Relaxed structures from a DFT study of interstitial H near the interface of SiO2 on Si(001) (model 2)

They can include metastable forms and reference structures, such as a clean host or a free molecule. Learned potentials proposed many of the starting structures, and made any amorphous part.

A periodic cell (H7O84Si167, net moment 1 μB), relaxed in r2SCAN:
258
Lattice="12.1738 0 0 0 12.1738 0 0.0833 -0.0539 29.9199" pbc="T T T"
Si 9.061 7.144 0.012
H 12.147 8.307 0.049
Si 7.161 9.619 0.13
H 8.358 10.799 0.181
Si 4.125 5.23 0.715
Si 0.998 0.493 0.824
Si 9.954 3.27 1
Si 11.125 7.888 1.032
H 3.616 1.126 1.07
O 8.316 6.222 1.141
Si 12.157 4.2 1.211
O 3.943 6.782 1.168
O 2.041 11.469 1.195
Si 5.019 1.546 1.331
Si 10.956 11.832 1.355
O 2.96 9.142 1.899
Si 8.59 4.911 2.131
Si 1.095 2.422 2.297
Si 9.782 1.369 2.432
Si 4.736 3.659 2.353
Si 11.987 6.182 2.437
Si 3.502 7.692 2.461
Si 6.873 9.599 2.464
Si 10.882 9.753 2.467
Si 2.458 10.588 2.513
Si 6.09 11.933 2.503
Si 6.681 4.356 3.511
Si 7.874 0.705 3.703
Si 2.92 3.057 3.69
Si 1.725 6.747 3.711
Si 5.429 8.123 3.695
Si 8.936 9.3 3.682
Si 11.57 1.876 3.841
Si 10.2 5.541 3.778
Si 0.545 10.259 3.84
Si 4.189 11.549 3.817
Si 6.061 6.184 4.92
Si 7.262 2.566 4.989
Si 2.339 4.901 5.043
Si 9.582 7.416 5.041
Si 12.148 -0.003 5.123
Si 3.565 1.253 5.068
Si 10.907 3.732 5.125
Si 8.48 11.085 5.114
Si 1.139 8.481 5.197
Si 4.784 9.784 5.208
Si 4.224 5.537 6.332
Si 5.436 1.907 6.367
Si 9.065 3.102 6.427
Si 7.806 6.76 6.412
Si 1.786 0.632 6.467
Si 0.554 4.329 6.474
Si 11.429 7.928 6.461
Si 2.965 9.139 6.522
Si 6.651 10.431 6.455
Si 10.312 11.607 6.474
Si 4.821 3.72 7.743
Si 6.043 0.088 7.769
Si 9.693 1.272 7.792
Si 1.165 2.47 7.801
Si 8.455 4.932 7.776
Si 12.09 6.133 7.836
Si 3.605 7.302 7.798
Si 7.229 8.582 7.791
Si 10.896 9.772 7.82
Si 2.382 10.994 7.838
Si 7.874 0.643 9.135
Si 3.008 3.08 9.133
Si 6.641 4.302 9.137
Si 9.059 9.162 9.149
Si 4.235 11.627 9.141
Si 11.524 1.841 9.163
Si 10.271 5.503 9.175
Si 1.772 6.734 9.164
Si 5.413 7.96 9.151
Si 0.553 10.375 9.177
Si 12.133 0.011 10.549
Si 3.614 1.249 10.516
Si 7.241 2.444 10.487
Si 10.891 3.653 10.504
Si 2.392 4.901 10.493
Si 6.056 6.143 10.494
Si 9.686 7.358 10.51
Si 1.181 8.566 10.54
Si 4.822 9.802 10.504
Si 8.48 10.993 10.506
Si 9.067 3 11.843
Si 0.556 4.28 11.824
Si 4.236 5.511 11.835
Si 1.814 0.596 11.899
Si 5.44 1.83 11.885
Si 7.872 6.764 11.868
Si 11.504 7.966 11.879
Si 3.007 9.215 11.886
Si 6.653 10.403 11.855
Si 10.31 11.54 11.899
Si 8.461 4.863 13.117
Si 9.663 1.169 13.234
Si 1.209 2.467 13.163
Si 4.869 3.691 13.198
Si 12.086 6.101 13.16
Si 3.655 7.363 13.156
Si 7.316 8.632 13.23
Si 5.996 -0.014 13.276
Si 10.945 9.75 13.338
Si 2.395 10.97 13.366
Si 1.773 6.761 14.396
Si 11.561 1.812 14.464
Si 3.048 3.06 14.514
Si 10.236 5.45 14.49
Si 5.489 7.974 14.521
Si 7.83 0.54 14.62
Si 6.711 4.29 14.551
Si 9.107 9.181 14.712
Si 0.568 10.364 14.78
Si 4.238 11.519 14.762
Si 2.513 5 15.706
Si 10.942 3.616 15.789
Si 6.327 6.222 15.834
Si 7.371 2.467 15.874
Si 9.373 7.136 15.894
Si 12.119 0.159 16.025
Si 3.641 1.301 15.967
Si 1.136 8.369 15.989
Si 4.84 9.581 16.123
Si 8.466 10.993 16.16
O 7.838 6.679 16.462
Si 0.581 4.499 16.96
Si 4.2 6.035 17.045
Si 11.466 7.306 17.144
Si 5.537 1.996 17.209
Si 9.336 2.602 17.193
Si 10.079 0.272 17.264
Si 1.769 0.923 17.34
Si 3.197 8.227 17.289
Si 6.748 9.936 17.537
O 12.093 5.866 17.615
O 5.272 3.32 18.12
O 6.013 0.838 18.239
H 2.13 11.959 18.222
Si 1.427 3.003 18.51
O 11.333 8.101 18.549
O 9.149 3.367 18.657
Si 4.232 4.404 18.722
O 3.005 8.514 18.9
Si 6.016 11.588 18.988
O 2.844 3.623 19.061
O 9.866 10.151 19.222
O 8.833 7.822 19.449
Si 7.28 8.372 19.357
Si 10.462 11.642 19.421
O 6.262 7.096 19.514
O 4.508 11.322 19.541
Si 10.235 8.633 19.582
O 0.424 2.888 19.781
O 12.035 11.641 19.872
O 4.846 4.932 20.125
Si 8.895 3.196 20.248
O 7.034 11.689 20.252
O 7.869 1.975 20.493
Si 2.943 8.314 20.503
H 7.053 9.193 20.569
O 2.329 0.038 20.731
O 9.623 0.071 20.675
Si 5.382 6.351 20.674
O 1.45 7.864 20.931
Si 3.64 11.259 20.895
Si 8.086 0.463 21.02
O 10.289 2.87 21
O 8.228 4.495 20.952
O 4.09 7.278 21.021
O 10.977 8.631 21.011
Si 11.878 2.713 21.205
O 3.213 9.738 21.199
Si 0.766 12.081 21.152
Si 12.215 7.871 21.727
O 0.158 1.268 21.772
O 11.73 6.337 21.831
O 6.315 5.975 21.959
O 4.577 11.721 22.117
O 0.153 3.805 22.291
Si 7.361 4.772 22.303
O 0.764 10.945 22.279
H 7.887 0.345 22.467
O 6.624 3.394 22.771
Si 12.066 5.24 22.955
O 0.187 8.597 23.182
O 8.331 5.189 23.541
Si 0.143 10.178 23.536
O 5.058 1.47 23.722
O 1.241 5.73 23.681
O 10.81 10.742 23.719
Si 4.675 12.086 23.674
Si 6.183 2.549 24.081
O 10.898 5.243 24.06
O 5.784 11.197 24.432
O 3.237 11.829 24.368
O 9.608 3.076 24.615
Si 9.486 4.696 24.569
O 8.306 10.555 24.631
O 7.405 1.737 24.783
O 3.374 5.166 24.94
O 6.507 8.699 24.894
O 1.032 10.47 24.871
Si 9.805 11.038 24.943
O 5.787 6.169 25.013
O 5.556 3.582 25.139
Si 1.791 5.351 25.135
O 9.731 0.463 25.226
Si 6.831 10.253 25.193
Si 8.903 1.846 25.387
Si 4.84 4.959 25.526
Si 2.482 10.922 25.458
O 1.119 3.938 25.588
O 3.37 9.616 25.82
Si 6.204 7.463 25.878
O 9.213 5.262 26.058
O 10.385 10.104 26.133
O 1.447 6.565 26.151
O 3.047 2.48 26.627
O 0.596 1.549 26.786
Si 1.5 2.915 26.787
O 7.498 7.117 26.788
O 6.762 10.466 26.814
O 2.311 11.734 26.85
O 4.969 7.825 26.861
O 8.825 2.223 26.958
O 4.751 4.995 27.142
Si 3.832 8.907 27.207
H 3.722 2.579 27.308
Si 8.344 5.827 27.292
O 12.181 8.484 27.352
Si 11.317 9.852 27.412
Si 1.215 7.382 27.526
Si 1.058 0.227 27.622
O 12.138 11.217 27.691
O 7.317 4.668 27.797
O 2.557 8.213 27.907
O 5.472 2.77 28.231
O 1.194 3.695 28.154
Si 5.782 4.378 28.214
O 4.517 9.989 28.209
Si 5.994 10.673 28.241
O 5.805 0.101 28.412
O 9.457 0.201 28.411
Si 8.98 1.767 28.483
O 9.312 6.25 28.529
O 0.929 6.288 28.689
O 10.283 9.825 28.683
O 1.347 0.706 29.145
Si 6.013 1.531 29.171
O 7.608 1.786 29.323
O 9.957 2.746 29.314
Si 1.32 4.812 29.299
Si 9.859 11.197 29.44
O 8.08 8.277 29.525
O 5.494 5.095 29.626
O 2.878 4.789 29.783

A periodic cell (H7O84Si167, charge +1), relaxed in HSE06:
258
Lattice="12.1738 0 0 0 12.1738 0 0.0833 -0.0539 29.9199" pbc="T T T"
Si 9.063 7.12 0.017
H 12.142 8.297 0.069
Si 7.189 9.623 0.09
H 8.377 10.792 0.171
Si 4.13 5.174 0.733
Si 1.004 0.486 0.841
Si 9.953 3.26 1.018
Si 11.117 7.877 1.044
H 3.669 1.008 1.128
O 8.324 6.202 1.149
Si 12.149 4.199 1.229
O 2.049 11.475 1.232
Si 5.071 1.444 1.339
O 3.966 6.703 1.258
Si 10.966 11.825 1.37
O 2.951 9.124 1.905
Si 8.595 4.902 2.148
Si 1.089 2.423 2.305
Si 9.791 1.358 2.445
Si 4.766 3.575 2.367
Si 6.859 9.627 2.427
Si 11.976 6.18 2.456
Si 3.488 7.678 2.485
Si 10.882 9.753 2.471
Si 2.452 10.565 2.528
Si 6.104 11.94 2.679
Si 6.682 4.358 3.526
Si 2.918 3.046 3.697
Si 1.709 6.75 3.733
Si 5.408 8.167 3.706
Si 8.925 9.376 3.688
Si 7.917 0.742 3.783
Si 10.188 5.558 3.794
Si 11.568 1.885 3.854
Si 0.538 10.262 3.858
Si 4.149 11.542 3.886
Si 6.064 6.207 4.921
Si 7.261 2.601 5.035
Si 2.339 4.901 5.045
Si 9.533 7.446 5.035
Si 12.144 0.007 5.137
Si 3.546 1.27 5.106
Si 10.903 3.743 5.137
Si 1.131 8.486 5.214
Si 8.493 11.114 5.175
Si 4.771 9.789 5.26
Si 4.219 5.554 6.327
Si 5.43 1.918 6.386
Si 7.79 6.773 6.428
Si 1.771 0.642 6.494
Si 9.072 3.12 6.455
Si 0.553 4.335 6.476
Si 11.401 7.953 6.45
Si 6.646 10.445 6.489
Si 10.329 11.624 6.511
Si 2.947 9.14 6.551
Si 4.819 3.739 7.744
Si 6.037 0.104 7.789
Si 9.693 1.289 7.814
Si 1.155 2.485 7.815
Si 8.452 4.949 7.791
Si 12.072 6.146 7.821
Si 3.598 7.304 7.81
Si 7.221 8.591 7.809
Si 10.892 9.78 7.838
Si 2.374 11.003 7.856
Si 7.872 0.657 9.145
Si 3.003 3.099 9.134
Si 6.635 4.315 9.142
Si 11.521 1.857 9.179
Si 10.268 5.52 9.18
Si 1.753 6.747 9.159
Si 5.403 7.97 9.16
Si 9.053 9.173 9.16
Si 0.548 10.383 9.192
Si 4.227 11.64 9.15
Si 3.609 1.267 10.515
Si 7.235 2.457 10.489
Si 10.884 3.669 10.507
Si 2.378 4.917 10.489
Si 6.051 6.155 10.497
Si 9.684 7.371 10.515
Si 1.178 8.574 10.544
Si 4.816 9.815 10.505
Si 8.475 11.006 10.51
Si 12.128 0.023 10.554
Si 9.062 3.011 11.839
Si 0.549 4.293 11.821
Si 4.226 5.525 11.826
Si 1.811 0.609 11.895
Si 5.436 1.842 11.881
Si 7.867 6.774 11.866
Si 11.501 7.978 11.88
Si 3.003 9.227 11.884
Si 6.647 10.417 11.85
Si 10.306 11.55 11.898
Si 8.457 4.871 13.107
Si 3.654 7.376 13.147
Si 9.656 1.179 13.226
Si 1.202 2.479 13.152
Si 4.863 3.705 13.185
Si 12.081 6.112 13.154
Si 7.313 8.646 13.218
Si 5.989 -0.004 13.27
Si 10.944 9.764 13.334
Si 2.392 10.983 13.358
Si 11.555 1.82 14.448
Si 1.771 6.774 14.379
Si 3.043 3.07 14.495
Si 6.707 4.296 14.535
Si 10.232 5.452 14.476
Si 5.488 7.988 14.506
Si 7.826 0.546 14.606
Si 9.101 9.195 14.696
Si 0.569 10.377 14.771
Si 4.234 11.527 14.753
Si 2.514 5.012 15.68
Si 10.939 3.62 15.774
Si 6.33 6.234 15.808
Si 3.635 1.314 15.946
Si 7.367 2.47 15.856
Si 9.37 7.145 15.864
Si 12.12 0.174 16.006
Si 1.136 8.378 15.97
Si 4.84 9.59 16.109
Si 8.462 11.001 16.144
O 7.839 6.689 16.428
Si 0.581 4.511 16.932
Si 4.206 6.046 17.007
Si 11.461 7.315 17.111
Si 10.079 0.276 17.236
Si 5.529 2.007 17.188
Si 9.331 2.602 17.171
Si 1.764 0.951 17.32
Si 3.198 8.227 17.262
Si 6.746 9.951 17.522
O 12.081 5.875 17.569
O 5.275 3.341 18.077
O 5.985 0.848 18.219
H 2.126 11.993 18.206
Si 1.435 3.033 18.488
O 11.326 8.101 18.516
O 9.135 3.357 18.635
Si 4.243 4.424 18.69
O 3.003 8.482 18.874
O 2.855 3.649 19.021
Si 6.008 11.603 18.972
O 9.894 10.154 19.195
Si 7.287 8.394 19.346
O 8.836 7.843 19.431
Si 10.471 11.649 19.395
O 6.268 7.124 19.511
O 4.51 11.319 19.533
Si 10.244 8.635 19.559
O 0.448 2.934 19.768
O 12.04 11.667 19.85
O 4.858 4.952 20.088
Si 8.902 3.196 20.229
O 7.03 11.706 20.228
O 7.879 1.98 20.493
Si 2.942 8.296 20.477
H 7.068 9.228 20.549
O 9.621 0.071 20.638
O 2.333 0.037 20.71
Si 5.393 6.361 20.658
O 8.242 4.49 20.945
O 1.456 7.837 20.91
Si 3.632 11.246 20.877
Si 8.091 0.464 20.999
O 10.306 2.874 20.957
O 4.098 7.28 21.009
O 10.992 8.62 20.983
Si 0.771 12.102 21.129
Si 11.89 2.737 21.18
O 3.191 9.729 21.158
O 0.179 1.296 21.74
Si 12.227 7.872 21.709
O 6.324 5.969 21.938
O 11.732 6.347 21.851
O 4.555 11.679 22.116
O 0.138 3.817 22.285
Si 7.369 4.769 22.288
O 0.755 10.98 22.267
H 7.903 0.327 22.444
O 6.627 3.4 22.766
Si 12.062 5.243 22.963
O 0.209 8.618 23.15
O 8.338 5.177 23.531
Si 0.156 10.193 23.515
O 5.098 1.436 23.684
O 1.238 5.707 23.7
O 10.821 10.738 23.724
Si 4.691 12.061 23.661
Si 6.187 2.541 24.061
O 10.898 5.245 24.071
O 5.803 11.161 24.404
O 3.272 11.836 24.398
O 9.62 3.076 24.63
Si 9.486 4.693 24.566
O 8.324 10.522 24.635
O 7.412 1.756 24.786
O 1.049 10.481 24.847
O 6.525 8.664 24.888
Si 9.815 11.03 24.94
O 3.364 5.165 24.976
O 5.791 6.134 25.014
O 5.517 3.548 25.116
O 9.72 0.452 25.22
Si 1.78 5.33 25.153
Si 6.844 10.221 25.169
Si 8.91 1.843 25.383
Si 4.836 4.932 25.523
Si 2.486 10.924 25.455
O 1.123 3.915 25.614
O 3.36 9.612 25.825
Si 6.201 7.434 25.869
O 9.197 5.258 26.056
O 10.404 10.113 26.141
O 1.418 6.536 26.171
O 3.024 2.43 26.683
O 0.577 1.538 26.828
Si 1.488 2.898 26.816
O 7.475 7.09 26.807
O 4.955 7.802 26.832
O 6.76 10.443 26.791
O 2.296 11.721 26.853
O 8.841 2.204 26.962
O 4.77 4.951 27.142
Si 3.827 8.883 27.192
H 3.707 2.589 27.338
Si 8.337 5.81 27.295
O 12.186 8.474 27.369
Si 11.327 9.841 27.416
Si 1.212 7.365 27.534
Si 1.059 0.212 27.641
O 12.141 11.2 27.735
O 7.326 4.645 27.822
O 2.56 8.19 27.901
O 1.186 3.691 28.178
Si 5.792 4.353 28.224
O 4.531 9.946 28.206
Si 5.992 10.645 28.204
O 5.476 2.746 28.277
O 5.801 0.064 28.41
O 9.501 0.201 28.425
Si 8.999 1.757 28.482
O 9.304 6.24 28.533
O 0.94 6.286 28.717
O 10.286 9.807 28.686
O 1.358 0.683 29.167
Si 6.035 1.487 29.161
O 7.623 1.731 29.316
O 9.941 2.748 29.337
Si 1.315 4.808 29.317
Si 9.901 11.19 29.432
O 5.484 5.068 29.633
O 8.079 8.255 29.55
O 2.864 4.766 29.83

A periodic cell (H7O84Si167, net moment 1 μB), relaxed in HSE06:
258
Lattice="12.1738 0 0 0 12.1738 0 0.0833 -0.0539 29.9199" pbc="T T T"
H 12.116 8.159 0.063
H 8.279 10.88 0.138
Si 9.043 7.023 0.256
Si 4.083 5.272 0.691
O 7.872 8.084 0.659
Si 1.018 0.427 0.842
Si 6.149 10.537 0.79
O 8.515 5.705 1.034
H 3.503 1.333 1.067
Si 10.011 3.062 1.089
O 3.838 6.815 1.098
Si 11.158 7.773 1.114
Si 12.169 4.11 1.23
O 2.116 11.453 1.21
Si 4.903 1.796 1.253
Si 11.02 11.68 1.293
Si 7.233 8.841 1.986
O 2.96 9.103 1.971
Si 5.987 0.068 2.342
Si 1.126 2.359 2.309
Si 8.699 4.641 2.262
Si 9.895 1.168 2.446
Si 4.72 3.788 2.398
Si 12.03 6.076 2.485
Si 3.518 7.647 2.465
Si 10.979 9.674 2.483
Si 2.503 10.572 2.527
Si 7.902 0.645 3.62
Si 6.718 4.277 3.57
Si 5.562 7.964 3.566
Si 8.997 9.218 3.618
Si 2.938 3.022 3.706
Si 1.765 6.677 3.736
Si 10.255 5.467 3.845
Si 4.266 11.524 3.76
Si 11.616 1.817 3.862
Si 0.604 10.231 3.861
Si 7.287 2.462 4.992
Si 6.102 6.109 4.952
Si 9.609 7.37 5.045
Si 8.465 11.004 5.033
Si 3.612 1.201 5.059
Si 2.364 4.844 5.08
Si 4.918 9.7 5.063
Si 12.186 12.123 5.142
Si 10.949 3.654 5.165
Si 1.195 8.434 5.193
Si 4.261 5.473 6.345
Si 5.468 1.838 6.374
Si 9.086 3.032 6.43
Si 7.842 6.71 6.424
Si 11.468 7.896 6.444
Si 3.075 9.091 6.433
Si 6.687 10.362 6.428
Si 10.306 11.55 6.417
Si 1.832 0.585 6.465
Si 0.586 4.271 6.503
Si 4.863 3.66 7.744
Si 6.073 0.016 7.754
Si 9.713 1.201 7.775
Si 1.209 2.414 7.81
Si 8.485 4.875 7.772
Si 12.113 6.095 7.826
Si 3.654 7.271 7.77
Si 7.264 8.534 7.786
Si 10.913 9.737 7.791
Si 2.453 10.927 7.789
Si 7.899 0.589 9.121
Si 11.55 1.785 9.143
Si 3.045 3.038 9.134
Si 6.673 4.257 9.137
Si 1.805 6.715 9.133
Si 5.445 7.921 9.143
Si 9.09 9.125 9.138
Si 0.596 10.335 9.125
Si 4.267 11.577 9.129
Si 10.297 5.462 9.166
Si 3.648 1.204 10.503
Si 7.271 2.394 10.472
Si 10.92 3.606 10.48
Si 2.422 4.878 10.465
Si 6.085 6.106 10.484
Si 9.709 7.321 10.498
Si 1.204 8.538 10.514
Si 4.85 9.762 10.494
Si 8.509 10.951 10.497
Si 12.174 12.136 10.519
Si 9.097 2.962 11.821
Si 0.584 4.253 11.793
Si 4.257 5.488 11.817
Si 6.677 10.374 11.842
Si 1.841 0.565 11.879
Si 5.468 1.795 11.869
Si 7.895 6.736 11.857
Si 11.528 7.94 11.859
Si 3.026 9.19 11.867
Si 10.346 11.503 11.875
Si 1.234 2.444 13.135
Si 8.485 4.828 13.091
Si 12.109 6.073 13.131
Si 3.674 7.341 13.138
Si 9.697 1.135 13.209
Si 4.89 3.663 13.169
Si 7.336 8.609 13.215
Si 10.968 9.724 13.324
Si 6.017 12.129 13.262
Si 2.416 10.946 13.35
Si 11.586 1.793 14.439
Si 1.789 6.745 14.373
Si 3.07 3.042 14.486
Si 6.728 4.269 14.521
Si 10.259 5.423 14.459
Si 5.504 7.965 14.503
Si 7.858 0.515 14.589
Si 9.122 9.168 14.694
Si 4.253 11.503 14.748
Si 0.589 10.347 14.766
Si 2.537 4.986 15.674
Si 7.389 2.441 15.835
Si 10.962 3.595 15.765
Si 6.346 6.208 15.798
Si 3.654 1.292 15.948
Si 9.39 7.114 15.853
Si 12.145 0.151 16.005
Si 1.149 8.349 15.971
Si 4.848 9.57 16.109
Si 8.479 10.984 16.144
O 7.859 6.658 16.416
Si 0.606 4.48 16.927
Si 4.219 6.04 17.004
Si 11.474 7.281 17.113
Si 10.094 0.277 17.222
Si 5.554 1.994 17.179
Si 9.339 2.598 17.164
Si 1.785 0.927 17.334
Si 3.203 8.22 17.283
Si 6.741 9.964 17.527
O 12.105 5.843 17.563
O 5.316 3.347 18.048
O 6.002 0.856 18.237
H 2.162 11.976 18.223
Si 1.464 3.019 18.499
O 11.326 8.044 18.528
O 9.112 3.358 18.624
Si 4.276 4.414 18.674
O 2.997 8.502 18.893
O 2.9 3.62 19.003
Si 6.021 11.615 18.998
O 9.968 10.165 19.144
Si 7.277 8.414 19.347
O 8.831 7.883 19.434
Si 10.51 11.668 19.375
O 6.261 7.139 19.491
Si 10.257 8.644 19.549
O 4.539 11.367 19.611
O 0.506 2.971 19.802
O 12.081 11.738 19.82
O 4.886 4.947 20.072
Si 8.91 3.2 20.226
O 7.076 11.701 20.227
O 7.9 1.978 20.51
Si 2.952 8.321 20.503
O 9.654 0.062 20.628
Si 5.396 6.367 20.642
H 7.041 9.233 20.557
O 2.353 0.023 20.808
O 10.328 2.856 20.907
Si 8.13 0.459 21.007
O 8.28 4.497 20.969
O 4.088 7.264 20.996
O 1.458 7.909 20.962
O 10.987 8.651 20.977
Si 3.679 11.267 20.968
Si 0.77 12.118 21.149
Si 11.904 2.758 21.19
O 3.263 9.733 21.205
Si 12.21 7.913 21.735
O 0.202 1.324 21.758
O 11.732 6.379 21.839
O 6.342 5.996 21.913
O 0.626 10.97 22.244
O 4.602 11.712 22.21
O 0.071 3.845 22.311
Si 7.378 4.799 22.294
H 7.948 0.314 22.452
O 6.617 3.432 22.738
Si 12.02 5.284 22.974
O 0.119 8.648 23.186
Si 12.203 10.231 23.529
O 8.291 5.238 23.566
O 5.013 1.567 23.735
O 1.204 5.723 23.703
O 10.685 10.763 23.741
Si 4.639 0.003 23.751
Si 6.16 2.637 24.072
O 10.849 5.338 24.073
O 3.174 11.898 24.371
Si 9.443 4.83 24.638
O 5.726 11.393 24.64
O 7.388 1.842 24.778
O 9.573 3.22 24.765
O 0.943 10.57 24.828
O 8.224 10.691 24.876
O 3.315 5.181 24.981
O 5.674 6.345 24.978
O 6.375 8.897 25.001
Si 9.761 11.132 25.017
O 5.563 3.728 25.088
O 9.727 0.575 25.208
Si 1.729 5.331 25.161
Si 8.869 1.932 25.431
Si 6.737 10.416 25.413
Si 2.394 10.975 25.431
Si 4.812 5.077 25.501
O 1.067 3.908 25.593
O 3.228 9.634 25.787
Si 6.074 7.607 25.903
O 9.187 5.503 26.092
O 1.345 6.526 26.179
O 10.409 10.213 26.174
O 2.987 2.455 26.621
O 0.528 1.526 26.844
Si 1.443 2.883 26.793
O 7.376 7.269 26.794
O 2.248 11.764 26.831
O 4.841 7.909 26.897
O 8.75 2.218 27.014
O 6.622 10.577 27.044
O 4.778 5.128 27.116
Si 3.679 8.969 27.2
H 3.675 2.61 27.271
Si 8.289 6.052 27.324
O 12.067 8.435 27.37
Si 1.115 7.358 27.54
Si 11.261 9.84 27.477
Si 1.015 0.2 27.668
O 7.334 4.839 27.827
O 12.165 11.139 27.809
O 2.43 8.232 27.895
O 5.521 2.919 28.156
O 1.159 3.679 28.154
Si 5.799 4.518 28.193
O 4.288 10.086 28.196
O 5.388 0.312 28.311
O 9.547 0.209 28.443
Si 5.688 10.886 28.368
Si 8.926 1.701 28.517
O 9.155 6.613 28.577
O 0.893 6.253 28.714
O 10.189 9.771 28.697
Si 5.901 1.641 29.089
O 1.359 0.692 29.175
O 7.505 1.591 29.273
Si 1.295 4.779 29.306
O 9.804 2.73 29.399
Si 9.712 11.129 29.48
O 5.46 5.157 29.628
O 2.855 4.739 29.788
